Relaxed crystal structures

Tc2FeGa3 (P4/mmm), relaxed in r2SCAN:
{"group": "P4/mmm", "cell": {"a": 3.141, "c": 8.387}, "sites": [["Tc", "2g", 0, 0, 0.3234], ["Fe", "1a", 0, 0, 0], ["Ga", "1d", 0.5, 0.5, 0.5], ["Ga", "2h", 0.5, 0.5, 0.1646]]}

Mn2FeGa3 (P4/mmm), relaxed in r2SCAN:
{"group": "P4/mmm", "cell": {"a": 2.718, "c": 11.121}, "sites": [["Mn", "2g", 0, 0, 0.3326], ["Fe", "1a", 0, 0, 0], ["Ga", "1d", 0.5, 0.5, 0.5], ["Ga", "2h", 0.5, 0.5, 0.1646]]}

Tc2FeAl3 (Pmmm), relaxed in r2SCAN:
{"group": "Pmmm", "cell": {"a": 2.979, "b": 3.267, "c": 8.528}, "sites": [["Tc", "2q", 0, 0, 0.3235], ["Fe", "1a", 0, 0, 0], ["Al", "1h", 0.5, 0.5, 0.5], ["Al", "2t", 0.5, 0.5, 0.1648]]}

Tc2FeAl3 (Pmmm), relaxed in revTPSS:
{"group": "Pmmm", "cell": {"a": 3.033, "b": 3.137, "c": 8.485}, "sites": [["Tc", "2q", 0, 0, 0.324], ["Fe", "1a", 0, 0, 0], ["Al", "1h", 0.5, 0.5, 0.5], ["Al", "2t", 0.5, 0.5, 0.1606]]}

Mn2RuAl3 (Pmma), relaxed in r2SCAN:
{"group": "Pmma", "cell": {"a": 4.285, "b": 8.695, "c": 4.358}, "sites": [["Mn", "4k", 0.25, 0.3379, 0.2142], ["Ru", "2e", 0.25, 0, 0.2478], ["Al", "2f", 0.25, 0.5, 0.7105], ["Al", "4k", 0.25, 0.1581, 0.7418]]}

MnRu2Al3 (P4/mmm), relaxed in r2SCAN:
{"group": "P4/mmm", "cell": {"a": 3.058, "c": 8.758}, "sites": [["Ru", "2g", 0, 0, 0.3279], ["Mn", "1a", 0, 0, 0], ["Al", "1d", 0.5, 0.5, 0.5], ["Al", "2h", 0.5, 0.5, 0.1825]]}
